Relaxed crystal structures

Ta2TcB2 (P4/mbm), relaxed in r2SCAN:
{"group": "P4/mbm", "cell": {"a": 5.997, "c": 3.288}, "sites": [["Ta", "4g", 0.1756, 0.6756, 0], ["Tc", "2b", 0, 0, 0.5], ["B", "4h", 0.3884, 0.8884, 0.5]]}

Ta2RuB2 (P4/mbm), relaxed in r2SCAN:
{"group": "P4/mbm", "cell": {"a": 5.831, "c": 3.461}, "sites": [["Ta", "4g", 0.1762, 0.6762, 0], ["Ru", "2b", 0, 0, 0.5], ["B", "4h", 0.3851, 0.8851, 0.5]]}

Sc2OsB2 (P4/mbm), relaxed in r2SCAN:
{"group": "P4/mbm", "cell": {"a": 6.104, "c": 3.426}, "sites": [["Sc", "4g", 0.189, 0.689, 0], ["Os", "2b", 0, 0, 0.5], ["B", "4h", 0.3999, 0.8999, 0.5]]}

Ta2OsB2 (P4/mbm), relaxed in r2SCAN:
{"group": "P4/mbm", "cell": {"a": 5.82, "c": 3.509}, "sites": [["Ta", "4g", 0.1759, 0.6759, 0], ["Os", "2b", 0, 0, 0.5], ["B", "4h", 0.384, 0.884, 0.5]]}

V2OsB2 (P4/mbm), relaxed in r2SCAN:
{"group": "P4/mbm", "cell": {"a": 5.742, "c": 3.037}, "sites": [["V", "4g", 0.1704, 0.6704, 0], ["Os", "2b", 0, 0, 0.5], ["B", "4h", 0.3867, 0.8867, 0.5]]}

Mo2TcB2 (P4/mbm), relaxed in r2SCAN:
{"group": "P4/mbm", "cell": {"a": 5.968, "c": 3.115}, "sites": [["Mo", "4g", 0.1719, 0.6719, 0], ["Tc", "2b", 0, 0, 0.5], ["B", "4h", 0.3868, 0.8868, 0.5]]}

Hf2IrB2 (P4/mbm), relaxed in r2SCAN:
{"group": "P4/mbm", "cell": {"a": 5.972, "c": 3.599}, "sites": [["Hf", "4g", 0.1776, 0.6776, 0], ["Ir", "2b", 0, 0, 0.5], ["B", "4h", 0.3882, 0.8882, 0.5]]}

Ti2IrB2 (P4/mbm), relaxed in r2SCAN:
{"group": "P4/mbm", "cell": {"a": 5.723, "c": 3.379}, "sites": [["Ti", "4g", 0.1745, 0.6745, 0], ["Ir", "2b", 0, 0, 0.5], ["B", "4h", 0.3873, 0.8873, 0.5]]}
